Relaxed surfaces of GaAsO4 (P2/c)

Miller indices refer to the conventional cell with roughly a = 4.4 Å, b = 5.4 Å, c = 4.8 Å, beta = 92.0°. A slab's termination, or an adsorbate's site, needn't be the most stable one. Unless it was free, the lattice is the bulk crystal's, which may come from another functional.

A (110) slab (16 As, 16 Ga and 64 O atoms), relaxed in r2SCAN+rVV10:
96
Lattice="4.7659 0 0 0.4436 13.8075 0 0 0 26.6796" pbc="T T F"
O 1.649 11.021 6.044
O 1.858 2.123 6.529
O 1.104 4.958 6.513
O 2.003 8.266 6.585
As 1.44 9.83 7.1
As 1.129 3.482 7.316
Ga 1.671 6.631 7.282
Ga 1.84 0.621 7.555
O 4.385 2.823 7.63
O 4.632 9.43 7.591
O 3.449 13.05 7.668
O 3.288 5.982 7.826
O 0.397 0.242 8.748
O 2.273 10.346 8.654
O 2.05 3.675 8.757
O 0.623 7.014 8.855
Ga 3.916 9.636 9.258
As 4.056 13.082 9.298
O 2.679 1.13 9.356
Ga 3.696 2.862 9.389
As 3.814 6.245 9.426
O 4.755 11.52 9.432
O 4.521 4.637 9.599
O 2.966 7.923 9.552
O 2.484 12.764 10.235
O 0.489 2.269 10.347
As 1.172 0.654 10.444
O 2.268 5.844 10.399
O 0.693 9.133 10.368
Ga 1.55 10.932 10.409
As 1.433 7.548 10.497
Ga 1.314 4.139 10.555
O 4.817 13.643 10.941
O 4.646 6.724 11.072
O 2.888 3.27 11.18
O 3.14 10.191 11.151
O 1.901 0.834 12.018
O 2.12 7.76 12.114
O 0.359 4.322 12.223
O 0.594 11.204 12.189
Ga 3.904 13.79 12.745
As 3.579 3.462 12.784
Ga 3.701 6.928 12.772
As 3.809 10.389 12.765
O 4.274 1.847 12.884
O 2.753 5.185 12.934
O 2.965 12.082 12.905
O 4.488 8.763 12.962
O 2.027 3.076 13.692
O 0.505 6.414 13.741
O 2.258 9.986 13.72
O 0.735 13.306 13.663
As 1.2 4.799 13.841
Ga 1.078 1.332 13.853
Ga 1.319 8.278 13.88
As 1.414 11.679 13.86
O 4.42 3.938 14.402
O 4.629 10.864 14.436
O 2.659 0.501 14.511
O 2.879 7.427 14.607
O 1.891 4.991 15.445
O 2.083 11.877 15.474
O 0.133 1.536 15.554
O 0.406 8.425 15.684
As 3.346 0.712 16.128
Ga 3.466 4.121 16.07
O 2.512 2.416 16.226
As 3.607 7.606 16.181
Ga 3.673 11.136 16.216
O 4.29 5.992 16.278
O 4.53 12.935 16.257
O 2.739 9.304 16.39
O 0.258 3.624 17.026
O 1.813 0.338 17.073
As 0.966 2.016 17.199
Ga 1.083 5.399 17.236
O 0.468 10.548 17.193
O 2.101 7.13 17.269
As 1.167 8.986 17.327
Ga 1.307 12.432 17.367
O 4.157 1.247 17.77
O 2.73 4.586 17.868
O 4.383 8.018 17.877
O 2.95 11.722 17.971
O 1.492 2.278 18.799
O 0.394 5.438 18.995
O 1.774 9.018 18.957
O 0.591 12.638 19.034
Ga 2.939 7.64 19.07
Ga 3.108 1.629 19.343
As 3.65 4.779 19.309
As 3.783 12.238 19.525
O 3.22 13.802 20.04
O 3.675 3.303 20.112
O 2.922 6.137 20.096
O 3.574 11.047 20.581

A (11-1) slab (8 As, 8 Ga and 32 O atoms), relaxed in r2SCAN+rVV10:
48
Lattice="6.3033 0 0 -2.8676 6.284 0 0 0 24.5748" pbc="T T F"
O -0.478 4.522 7.023
O 2.061 4.546 7.133
O 4.092 2.576 7.326
O 0.464 2.159 7.838
Ga 2.321 2.787 7.836
O 2.47 0.554 7.881
As 0.839 5.499 7.92
As -0.939 3.312 8.192
Ga 0.646 0.254 8.424
O 5.002 0.266 8.64
O 4.142 4.668 8.98
O 0.396 4.472 9.278
O 2.45 2.836 9.786
O 4.994 2.685 9.938
O 0.74 0.865 10.246
Ga 5.139 0.845 10.596
As 3.742 3.979 10.609
O 3.269 0.494 10.769
O 2.463 5.153 10.96
As 2.026 1.681 11.153
Ga 0.593 4.78 11.16
O -1.293 4.775 11.53
O 0.733 2.92 11.788
O 3.293 2.799 11.986
O 5.31 1.089 12.588
O 1.566 0.968 12.787
O 0.724 5.396 13.045
As 0.273 2.207 13.421
Ga -1.161 5.392 13.415
O 3.272 5.018 13.615
O -0.97 3.394 13.806
Ga 3.464 3.043 13.979
As 1.993 6.193 13.965
O 1.559 3.023 14.329
O 3.608 1.202 14.636
O -0.15 1.051 14.789
O -0.964 5.699 15.297
O 1.593 5.504 15.595
O 3.6 3.621 15.935
Ga 1.653 3.634 16.151
As 3.239 0.575 16.382
Ga -0.022 1.101 16.739
O 1.836 1.729 16.736
O -0.171 3.334 16.693
As -1.407 4.672 16.655
O 4.51 1.312 17.248
O 3.674 5.626 17.442
O -0.091 5.649 17.552

A (021) slab (10 As, 10 Ga and 40 O atoms), relaxed in r2SCAN+rVV10:
60
Lattice="4.3741 0 0 -0.4834 10.9179 0 0 0 24.9132" pbc="T T F"
O 1.339 9.82 6.735
O 1.16 1.789 6.808
O 0.653 6.975 6.908
O 0.432 4.375 7.031
Ga 2.251 0.418 7.612
As 0.348 2.835 7.823
As -0.252 5.898 7.849
Ga 1.647 8.436 7.82
O 3.307 2.025 8.32
O 2.805 4.897 8.265
O 3.042 10.191 8.548
O 3.069 7.377 8.606
O 1.268 0.566 9.322
O 1.099 3.22 9.34
O 0.602 6.098 9.401
O 0.651 8.782 9.495
As -0.375 10.287 9.946
Ga 2.018 4.834 9.972
Ga 2.177 1.9 10.324
As 3.996 7.432 10.298
O 3.028 8.874 10.805
O 3.444 0.58 10.926
O 3.158 3.445 10.865
O 2.939 6.186 10.957
O 0.527 10.382 11.632
O 0.924 4.715 11.662
O 0.758 7.466 11.662
O 0.889 2.078 11.84
As 4.19 3.522 12.312
Ga 1.77 8.98 12.287
As 4.317 0.628 12.601
Ga 1.879 6.088 12.627
O 3.243 2.072 13.073
O 3.122 4.686 13.281
O 2.891 7.602 13.251
O 2.725 10.353 13.251
O 0.974 0.705 14.048
O 0.689 3.571 13.988
O 0.71 8.882 13.956
O 0.621 6.194 14.108
Ga 1.956 2.25 14.59
As 4.028 7.636 14.615
Ga 1.631 10.234 14.941
As 4.024 4.781 14.967
O 2.998 6.286 15.418
O 3.047 8.97 15.512
O 3.033 0.93 15.573
O 2.865 3.584 15.591
O 0.58 7.691 16.307
O 0.607 4.877 16.365
O 0.825 2.125 16.594
O 0.844 10.171 16.648
As 3.784 1.315 17.09
Ga 2.002 6.632 17.094
As 3.901 9.17 17.064
Ga 1.882 3.732 17.301
O 3.217 10.693 17.883
O 2.996 8.093 18.006
O 2.972 2.361 18.106
O 2.31 5.248 18.178

A (010) slab (4 As, 4 Ga and 16 O atoms), relaxed in r2SCAN+rVV10:
24
Lattice="4.3741 0 0 -0.2417 4.7598 0 0 0 23.3175" pbc="T T F"
O 3.183 2.676 6.885
O 0.829 4.464 6.885
Ga 2.127 1.19 7.406
As -0.181 3.57 8.013
O 3.37 0.262 8.433
O 0.883 2.118 8.433
O 3.269 2.665 9.532
O 0.743 4.475 9.532
As -0.06 1.19 9.861
Ga 2.006 3.57 10.764
O 3.225 0.435 11.011
O 1.028 1.945 11.011
O 3.104 2.815 12.307
O 0.907 4.324 12.307
Ga 2.127 1.19 12.554
As -0.181 3.57 13.456
O 3.39 0.285 13.785
O 0.864 2.095 13.785
O 3.25 2.642 14.884
O 0.762 4.498 14.884
As -0.06 1.19 15.305
Ga 2.006 3.57 15.912
O 3.304 0.296 16.432
O 0.95 2.084 16.432

A (110) slab (24 As, 24 Ga and 96 O atoms), relaxed in r2SCAN+rVV10 with the first 48 atoms held:
144
Lattice="4.7659 0 0 0.4436 13.8075 0 0 0 33.445" pbc="T T F"
O 2.025 3.089 13.735
O 0.5 6.411 13.746
O 2.247 9.993 13.735
O 0.722 13.315 13.746
Ga 1.081 1.357 13.886
As 1.191 4.795 13.875
Ga 1.302 8.26 13.886
As 1.413 11.698 13.875
O 4.408 3.961 14.448
O 4.63 10.865 14.448
O 2.661 0.525 14.578
O 2.883 7.429 14.578
O 1.883 4.99 15.485
O 2.105 11.894 15.485
O 0.136 1.554 15.614
O 0.358 8.458 15.614
As 3.353 0.721 16.187
Ga 3.464 4.159 16.176
As 3.574 7.624 16.187
Ga 3.685 11.062 16.176
O 2.519 2.426 16.327
O 4.266 6.008 16.316
O 2.741 9.33 16.327
O 4.488 12.912 16.316
O 1.803 0.325 17.118
O 0.278 3.647 17.129
O 2.025 7.229 17.118
O 0.5 10.55 17.129
As 0.97 2.03 17.258
Ga 1.081 5.496 17.269
As 1.191 8.934 17.258
Ga 1.302 12.4 17.269
O 4.186 1.197 17.831
O 4.408 8.101 17.831
O 2.661 4.664 17.96
O 2.883 11.568 17.96
O 1.661 2.226 18.867
O 1.883 9.13 18.867
O 4.902 5.693 18.997
O 5.124 12.597 18.997
Ga 3.242 1.394 19.559
As 3.353 4.86 19.57
Ga 3.464 8.298 19.559
As 3.574 11.764 19.57
O 4.044 3.244 19.699
O 2.519 6.565 19.71
O 4.266 10.148 19.699
O 2.741 13.469 19.71
O 1.65 11.025 6.055
O 1.094 4.96 6.545
O 1.849 2.129 6.563
O 1.995 8.272 6.607
As 1.435 9.839 7.116
Ga 1.666 6.637 7.305
As 1.12 3.487 7.351
Ga 1.827 0.632 7.593
O 4.624 9.447 7.605
O 4.379 2.822 7.669
O 3.438 13.064 7.705
O 3.279 5.98 7.849
O 2.264 10.36 8.67
O 0.387 0.254 8.79
O 2.042 3.676 8.793
O 0.612 7.019 8.872
Ga 3.904 9.642 9.272
As 4.046 13.096 9.334
O 2.671 1.138 9.399
Ga 3.691 2.868 9.428
As 3.804 6.248 9.449
O 4.745 11.535 9.458
O 4.513 4.64 9.632
O 2.955 7.929 9.564
O 2.475 12.776 10.274
O 0.483 2.275 10.391
O 2.257 5.85 10.418
O 0.682 9.144 10.376
Ga 1.537 10.94 10.428
As 1.166 0.662 10.487
As 1.42 7.557 10.511
Ga 1.31 4.147 10.588
O 4.81 13.655 10.986
O 4.634 6.73 11.089
O 2.881 3.268 11.22
O 3.13 10.212 11.165
O 1.89 0.836 12.071
O 2.111 7.771 12.118
O 0.584 11.233 12.21
O 0.354 4.314 12.258
As 3.574 3.479 12.824
Ga 3.686 6.935 12.797
As 3.8 10.39 12.779
Ga 3.906 13.805 12.79
O 4.266 1.856 12.937
O 4.488 8.776 12.94
O 2.962 12.101 12.937
O 2.742 5.184 12.954
O 0.057 0.895 20.507
O 1.804 4.458 20.508
O 0.278 7.782 20.505
O 2.024 11.374 20.491
Ga 1.08 9.623 20.648
As 1.192 13.08 20.621
Ga 0.86 2.753 20.655
As 0.966 6.168 20.666
O 4.182 5.325 21.235
O 4.412 12.244 21.187
O 2.655 8.788 21.327
O 2.433 1.915 21.374
O 1.885 13.29 22.225
O 1.636 6.346 22.28
O 4.897 9.829 22.356
O 4.721 2.903 22.459
As 3.346 9.002 22.934
Ga 3.456 12.411 22.857
As 3.156 2.088 22.958
Ga 3.229 5.619 23.017
O 2.509 10.709 23.027
O 3.839 0.476 23.054
O 4.084 7.414 23.069
O 2.291 3.782 23.171
O 5.019 11.918 23.813
O 1.811 8.63 23.881
O 1.651 1.612 24.046
O 4.787 5.023 23.987
As 0.962 10.31 23.996
Ga 1.075 13.69 24.017
As 0.72 3.462 24.111
Ga 0.862 6.916 24.173
O 4.154 9.54 24.573
O 3.936 2.497 24.655
O 2.724 12.882 24.652
O 2.502 6.199 24.775
O 1.487 10.579 25.596
O 1.328 3.494 25.74
O 4.908 7.112 25.84
O 5.153 13.736 25.776
Ga 2.495 2.119 25.852
Ga 3.1 9.922 26.14
As 3.645 13.071 26.094
As 3.331 6.72 26.329
O 2.771 8.287 26.838
O 2.473 0.622 26.882
O 3.672 11.598 26.9
O 3.116 5.534 27.39
